Relaxed crystal structures

Sc5C3As (Cmcm), relaxed in r2SCAN:
{"group": "Cmcm", "cell": {"a": 3.463, "b": 11.313, "c": 14.211}, "sites": [["Sc", "4c", 0, 0.1968, 0.25], ["Sc", "8f", 0, 0.1001, 0.6304], ["Sc", "8f", 0, 0.3619, 0.5478], ["C", "4a", 0, 0, 0], ["C", "8f", 0, 0.2723, 0.1047], ["As", "4c", 0, 0.5235, 0.25]]}

Sc5C3As (Pbam), relaxed in r2SCAN:
{"group": "Pbam", "cell": {"a": 11.505, "b": 14.188, "c": 3.46}, "sites": [["Sc", "4h", 0.3709, 0.477, 0.5], ["Sc", "4h", 0.3378, 0.2417, 0.5], ["Sc", "4h", 0.0703, 0.3562, 0.5], ["Sc", "4g", 0.0964, 0.1538, 0], ["Sc", "4g", 0.3718, 0.0566, 0], ["C", "4h", 0.214, 0.1194, 0.5], ["C", "4g", 0.461, 0.2037, 0], ["C", "2a", 0, 0, 0], ["C", "2d", 0, 0.5, 0.5], ["As", "4g", 0.2467, 0.3714, 0]]}

Sc5C3As (Cmcm), relaxed in r2SCAN:
{"group": "Cmcm", "cell": {"a": 17.369, "b": 11.159, "c": 11.527}, "sites": [["Sc", "4c", 0, 0.0635, 0.25], ["Sc", "8g", 0.1999, 0.0709, 0.25], ["Sc", "8g", 0.405, 0.0625, 0.25], ["Sc", "8f", 0, 0.7623, 0.1069], ["Sc", "16h", 0.1999, 0.7619, 0.1058], ["Sc", "16h", 0.4024, 0.7663, 0.106], ["Sc", "4b", 0, 0.5, 0], ["Sc", "8e", 0.1011, 0, 0], ["Sc", "8e", 0.3003, 0, 0], ["C", "8f", 0, 0.1353, 0.064], ["C", "16h", 0.1989, 0.135, 0.0597], ["C", "16h", 0.399, 0.136, 0.0623], ["C", "8f", 0, 0.4133, 0.1931], ["As", "8g", 0.1985, 0.3875, 0.25], ["As", "8g", 0.3988, 0.3881, 0.25]]}

Sc5C3As (Cmcm), relaxed in r2SCAN:
{"group": "Cmcm", "cell": {"a": 3.465, "b": 11.163, "c": 57.666}, "sites": [["Sc", "4c", 0, 0.0416, 0.25], ["C", "8f", 0, 0.4098, 0.2382], ["Sc", "8f", 0, 0.7741, 0.2217], ["C", "8f", 0, 0.1426, 0.215], ["Sc", "8f", 0, 0.4978, 0.2022], ["Sc", "8f", 0, 0.9314, 0.1509], ["As", "8f", 0, 0.6129, 0.1507], ["Sc", "8f", 0, 0.2367, 0.1798], ["Sc", "8f", 0, 0.2377, 0.1218], ["C", "8f", 0, 0.8658, 0.188], ["C", "8f", 0, 0.8659, 0.1123], ["Sc", "8f", 0, 0.5, 0.1006], ["Sc", "8f", 0, 0.0697, 0.0503], ["As", "8f", 0, 0.3882, 0.0501], ["Sc", "8f", 0, 0.7629, 0.0792], ["Sc", "8f", 0, 0.7627, 0.0213], ["C", "8f", 0, 0.1345, 0.0884], ["C", "8f", 0, 0.1343, 0.012], ["Sc", "4b", 0, 0.5, 0]]}

Sc5C3As (C2/m), relaxed in r2SCAN:
{"group": "C2/m", "cell": {"a": 11.308, "b": 3.456, "c": 15.495, "beta": 112.98}, "sites": [["Sc", "2a", 0, 0, 0], ["Sc", "2c", 0, 0, 0.5], ["Sc", "4i", 0.3092, 0, 0.0844], ["Sc", "4i", 0.6699, 0, 0.2035], ["Sc", "4i", 0.4389, 0, 0.3211], ["Sc", "4i", 0.2246, 0, 0.4074], ["C", "4i", 0.6626, 0, 0.0511], ["C", "4i", 0.8228, 0, 0.3424], ["C", "4i", 0.6094, 0, 0.4488], ["As", "4i", -0.0071, 0, 0.1954]]}

Sc5C3As (Cmcm), relaxed in r2SCAN:
{"group": "Cmcm", "cell": {"a": 3.464, "b": 55.867, "c": 11.539}, "sites": [["Sc", "4c", 0, 0.0155, 0.25], ["Sc", "4c", 0, 0.214, 0.25], ["Sc", "4c", 0, 0.4084, 0.25], ["Sc", "4c", 0, 0.613, 0.25], ["Sc", "4c", 0, 0.8132, 0.25], ["Sc", "8f", 0, 0.1523, 0.1072], ["Sc", "8f", 0, 0.3539, 0.106], ["Sc", "8f", 0, 0.5533, 0.1016], ["Sc", "8f", 0, 0.7523, 0.1057], ["Sc", "8f", 0, 0.9526, 0.1094], ["Sc", "4b", 0, 0.5, 0], ["Sc", "8f", 0, 0.6995, -0.0006], ["Sc", "8f", 0, 0.8991, 0.0088], ["C", "8f", 0, 0.0272, 0.057], ["C", "8f", 0, 0.2265, 0.0585], ["C", "8f", 0, 0.427, 0.0677], ["C", "8f", 0, 0.6274, 0.064], ["C", "8f", 0, 0.8275, 0.0645], ["C", "8f", 0, 0.8814, 0.1917], ["As", "4c", 0, 0.0768, 0.25], ["As", "4c", 0, 0.277, 0.25], ["As", "4c", 0, 0.4792, 0.25], ["As", "4c", 0, 0.6781, 0.25]]}

Sc5C3As (C2/m), relaxed in r2SCAN:
{"group": "C2/m", "cell": {"a": 11.18, "b": 3.461, "c": 57.609, "beta": 90.13}, "sites": [["Sc", "2a", 0, 0, 0], ["Sc", "2c", 0, 0, 0.5], ["Sc", "4i", 0.5396, 0, 0.0485], ["C", "4i", 0.9088, 0, 0.0363], ["C", "4i", 0.9041, 0, 0.0597], ["Sc", "4i", 0.2745, 0, 0.0205], ["Sc", "4i", 0.2684, 0, 0.0768], ["C", "4i", 0.6425, 0, 0.0149], ["C", "4i", 0.6369, 0, 0.0837], ["Sc", "4i", 0.9928, 0, 0.0965], ["Sc", "4i", 0.4263, 0, 0.1478], ["As", "4i", 0.1082, 0, 0.1478], ["Sc", "4i", 0.7322, 0, 0.1189], ["Sc", "4i", 0.734, 0, 0.1768], ["C", "4i", 0.3612, 0, 0.1103], ["C", "4i", 0.3623, 0, 0.1863], ["Sc", "4i", -0.0035, 0, 0.1981], ["Sc", "4i", 0.5677, 0, 0.2484], ["As", "4i", 0.8853, 0, 0.2486], ["Sc", "4i", 0.2593, 0, 0.2195], ["Sc", "4i", 0.2601, 0, 0.2774], ["C", "4i", 0.6307, 0, 0.2102], ["C", "4i", 0.6317, 0, 0.2868], ["Sc", "4i", -0.0023, 0, 0.2987], ["Sc", "4i", 0.4276, 0, 0.3491], ["As", "4i", 0.1101, 0, 0.3491], ["Sc", "4i", 0.7352, 0, 0.3201], ["Sc", "4i", 0.736, 0, 0.378], ["C", "4i", 0.3636, 0, 0.3108], ["C", "4i", 0.3645, 0, 0.3874], ["Sc", "4i", -0.0011, 0, 0.3994], ["Sc", "4i", 0.5701, 0, 0.4497], ["As", "4i", 0.8876, 0, 0.4497], ["Sc", "4i", 0.2618, 0, 0.4208], ["Sc", "4i", 0.2624, 0, 0.4786], ["C", "4i", 0.6332, 0, 0.4114], ["C", "4i", 0.6341, 0, 0.488]]}

Sc5C3As (Pnnm), relaxed in r2SCAN:
{"group": "Pnnm", "cell": {"a": 11.194, "b": 28.913, "c": 3.439}, "sites": [["Sc", "2a", 0, 0, 0], ["Sc", "2c", 0, 0.5, 0], ["Sc", "4g", 0.0024, 0.1908, 0], ["Sc", "4g", 0.008, 0.6982, 0], ["Sc", "4g", 0.2554, 0.3353, 0], ["Sc", "4g", 0.2567, 0.1549, 0], ["Sc", "4g", 0.2611, 0.4562, 0], ["Sc", "4g", 0.2636, 0.0418, 0], ["Sc", "4g", 0.2823, 0.744, 0], ["Sc", "4g", 0.4258, 0.8978, 0], ["Sc", "4g", 0.4353, 0.5974, 0], ["C", "4g", 0.3436, 0.2211, 0], ["C", "4g", 0.3661, 0.5225, 0], ["C", "4g", 0.3659, 0.9753, 0], ["C", "4g", 0.3717, 0.8194, 0], ["C", "4g", 0.3746, 0.671, 0], ["C", "4g", 0.3898, 0.2652, 0], ["As", "4g", 0.1088, 0.6003, 0], ["As", "4g", 0.1221, 0.8961, 0]]}

Sc5C3As (Pnnm), no spin, relaxed in r2SCAN:
{"group": "Pnnm", "cell": {"a": 11.196, "b": 28.781, "c": 3.452}, "sites": [["Sc", "2a", 0, 0, 0], ["Sc", "2c", 0, 0.5, 0], ["Sc", "4g", 0.0033, 0.1903, 0], ["Sc", "4g", 0.0067, 0.697, 0], ["Sc", "4g", 0.2576, 0.3344, 0], ["Sc", "4g", 0.2581, 0.1547, 0], ["Sc", "4g", 0.2612, 0.4566, 0], ["Sc", "4g", 0.2643, 0.0421, 0], ["Sc", "4g", 0.2785, 0.7435, 0], ["Sc", "4g", 0.4242, 0.8979, 0], ["Sc", "4g", 0.4396, 0.5974, 0], ["C", "4g", 0.3449, 0.2209, 0], ["C", "4g", 0.3663, 0.5235, 0], ["C", "4g", 0.3655, 0.9757, 0], ["C", "4g", 0.37, 0.8181, 0], ["C", "4g", 0.3735, 0.6707, 0], ["C", "4g", 0.3928, 0.265, 0], ["As", "4g", 0.1067, 0.6004, 0], ["As", "4g", 0.1252, 0.8962, 0]]}
